Relaxed crystal structures

La2(CN2)NCl (Cmmm), relaxed in PBE:
{"group": "Cmmm", "cell": {"a": 9.68, "b": 13.483, "c": 3.964}, "sites": [["La", "4g", 0.213, 0, 0], ["La", "4j", 0, 0.3621, 0.5], ["C", "4e", 0.25, 0.25, 0], ["N", "4h", 0.3448, 0, 0.5], ["N", "8p", 0.1725, 0.3227, 0], ["Cl", "4j", 0, 0.1216, 0.5]]}

Lu(CN2)Cl (Cmmm), relaxed in PBE:
{"group": "Cmmm", "cell": {"a": 10.736, "b": 10.249, "c": 3.575}, "sites": [["Lu", "4e", 0.25, 0.25, 0], ["Cl", "4g", 0.2991, 0, 0], ["C", "4j", 0, 0.2268, 0.5], ["N", "8q", 0.1145, 0.2268, 0.5]]}

Lu2(CN2)3 (R32), relaxed in PBE:
{"group": "R32", "cell": {"a": 6.29, "c": 14.98}, "sites": [["Lu", "6c", 0, 0, 0.1733], ["C", "9d", 0.2861, 0, 0], ["N", "18f", 0.3273, 0.0896, 0.0753]]}

Lu4(CN2)3Cl6 (C2), relaxed in PBE:
{"group": "C2", "cell": {"a": 11.287, "b": 6.515, "c": 11.966, "beta": 99.14}, "sites": [["Lu", "4c", 0.0355, 0, 0.2102], ["Lu", "4c", 0.3665, 0, 0.197], ["C", "2a", 0, 0.7086, 0], ["C", "4c", 0.1457, 0.1457, 0], ["N", "4c", 0.1809, 0.0803, 0.0961], ["N", "4c", 0.9741, 0.7128, 0.0961], ["N", "4c", 0.8937, 0.2068, 0.0961], ["Cl", "4c", 0.2251, 0.8433, 0.329], ["Cl", "4c", 0.8922, 0.824, 0.3289], ["Cl", "4c", 0.049, 0.333, 0.3289]]}

Lu4(CN2)3Cl6 (P1), relaxed in PBE:
{"group": "P1", "cell": {"a": 6.516, "b": 6.516, "c": 11.949, "alpha": 84.76, "beta": 100.61, "gamma": 120}, "sites": [["Lu", "1a", 0.0717, 0, 0.2152], ["Lu", "1a", 0.4005, 0.6666, 0.2019], ["Lu", "1a", 0.9284, -0.0007, 0.7923], ["Lu", "1a", 0.5997, 0.3327, 0.8056], ["C", "1a", 0.2914, 0.291, 0.0037], ["C", "1a", 0.7087, -0.0004, 0.0037], ["C", "1a", 0.0001, 0.7083, 0.0037], ["N", "1a", 0.2778, 0.3291, 0.1004], ["N", "1a", 0.7035, 0.9155, 0.1004], ["N", "1a", 0.1171, 0.7548, 0.1004], ["N", "1a", 0.2966, 0.2444, 0.9071], ["N", "1a", 0.8831, 0.6702, 0.9071], ["N", "1a", 0.7223, 0.0838, 0.9071], ["Cl", "1a", 0.4386, 0.9873, 0.3346], ["Cl", "1a", 0.125, 0.3396, 0.3346], ["Cl", "1a", 0.7728, 0.6739, 0.3347], ["Cl", "1a", 0.8749, 0.3254, 0.6727], ["Cl", "1a", 0.2273, 0.0119, 0.6728], ["Cl", "1a", 0.5615, 0.6597, 0.6728]]}

Lu(CN2)Cl (Fmmm), relaxed in PBE:
{"group": "Fmmm", "cell": {"a": 6.443, "b": 10.396, "c": 11.986}, "sites": [["Lu", "8i", 0, 0, 0.1723], ["C", "8f", 0.25, 0.25, 0.25], ["N", "16k", 0.25, 0.1318, 0.25], ["Cl", "8h", 0, 0.1582, 0]]}

Lu2(CN2)3 (P6/mmm), relaxed in PBE:
{"group": "P6/mmm", "cell": {"a": 6.461, "c": 5.216}, "sites": [["Lu", "2c", "1/3", "2/3", 0], ["C", "3g", 0.5, 0, 0.5], ["N", "6i", 0.5, 0, 0.2643]]}

Lu(CN2)Cl (Cccm), relaxed in PBE:
{"group": "Cccm", "cell": {"a": 8.731, "b": 5.605, "c": 6.631}, "sites": [["Lu", "4e", 0.25, 0.25, 0], ["C", "4a", 0, 0, 0.25], ["N", "8g", 0.1415, 0, 0.25], ["Cl", "4d", 0, 0.5, 0]]}

Sr2(CN2)Cl2 (C2/m), relaxed in PBE:
{"group": "C2/m", "cell": {"a": 9.689, "b": 4.295, "c": 7.366, "beta": 97.74}, "sites": [["Sr", "4i", 0.3171, 0, 0.2274], ["C", "2a", 0, 0, 0], ["N", "4i", 0.1156, 0, 0.9462], ["Cl", "4i", 0.6305, 0, 0.3536]]}

Ba2(CN2)Cl2 (Cmce), relaxed in PBE:
{"group": "Cmce", "cell": {"a": 16.73, "b": 5.987, "c": 5.987}, "sites": [["Ba", "8d", 0.388, 0, 0], ["C", "4a", 0, 0, 0], ["N", "8f", 0, 0.1465, 0.1465], ["Cl", "8d", 0.1889, 0, 0]]}
